Relaxed crystal structures

Cr4SiSe8 (F-43m), relaxed in r2SCAN:
{"group": "F-43m", "cell": {"a": 10.414}, "sites": [["Cr", "16e", 0.3825, 0.3825, 0.3825], ["Si", "4a", 0, 0, 0], ["Se", "16e", 0.1294, 0.1294, 0.1294], ["Se", "16e", 0.6183, 0.6183, 0.6183]]}

Cr4GeS8 (F-43m), relaxed in r2SCAN:
{"group": "F-43m", "cell": {"a": 9.866}, "sites": [["Cr", "16e", 0.385, 0.385, 0.385], ["Ge", "4a", 0, 0, 0], ["S", "16e", 0.1333, 0.1333, 0.1333], ["S", "16e", 0.6201, 0.6201, 0.6201]]}

Cr4GeSe8 (F-43m), relaxed in r2SCAN:
{"group": "F-43m", "cell": {"a": 10.492}, "sites": [["Cr", "16e", 0.383, 0.383, 0.383], ["Ge", "4a", 0, 0, 0], ["Se", "16e", 0.134, 0.134, 0.134], ["Se", "16e", 0.6178, 0.6178, 0.6178]]}

Cr4SnSe8 (F-43m), relaxed in r2SCAN:
{"group": "F-43m", "cell": {"a": 10.675}, "sites": [["Cr", "16e", 0.3836, 0.3836, 0.3836], ["Sn", "4a", 0, 0, 0], ["Se", "16e", 0.1392, 0.1392, 0.1392], ["Se", "16e", 0.6156, 0.6156, 0.6156]]}

Cr4SiS8 (F-43m), relaxed in r2SCAN:
{"group": "F-43m", "cell": {"a": 9.863}, "sites": [["Cr", "16e", 0.3817, 0.3817, 0.3817], ["Si", "4a", 0, 0, 0], ["S", "16e", 0.1274, 0.1274, 0.1274], ["S", "16e", 0.6172, 0.6172, 0.6172]]}

Cr4SnS8 (F-43m), relaxed in r2SCAN:
{"group": "F-43m", "cell": {"a": 10.074}, "sites": [["Cr", "16e", 0.3849, 0.3849, 0.3849], ["Sn", "4a", 0, 0, 0], ["S", "16e", 0.1388, 0.1388, 0.1388], ["S", "16e", 0.6169, 0.6169, 0.6169]]}

Cr4SnS8 (F-43m), relaxed in r2SCAN+U:
{"group": "F-43m", "cell": {"a": 10.168}, "sites": [["Cr", "16e", 0.3832, 0.3832, 0.3832], ["Sn", "4a", 0, 0, 0], ["S", "16e", 0.1377, 0.1377, 0.1377], ["S", "16e", 0.6144, 0.6144, 0.6144]]}
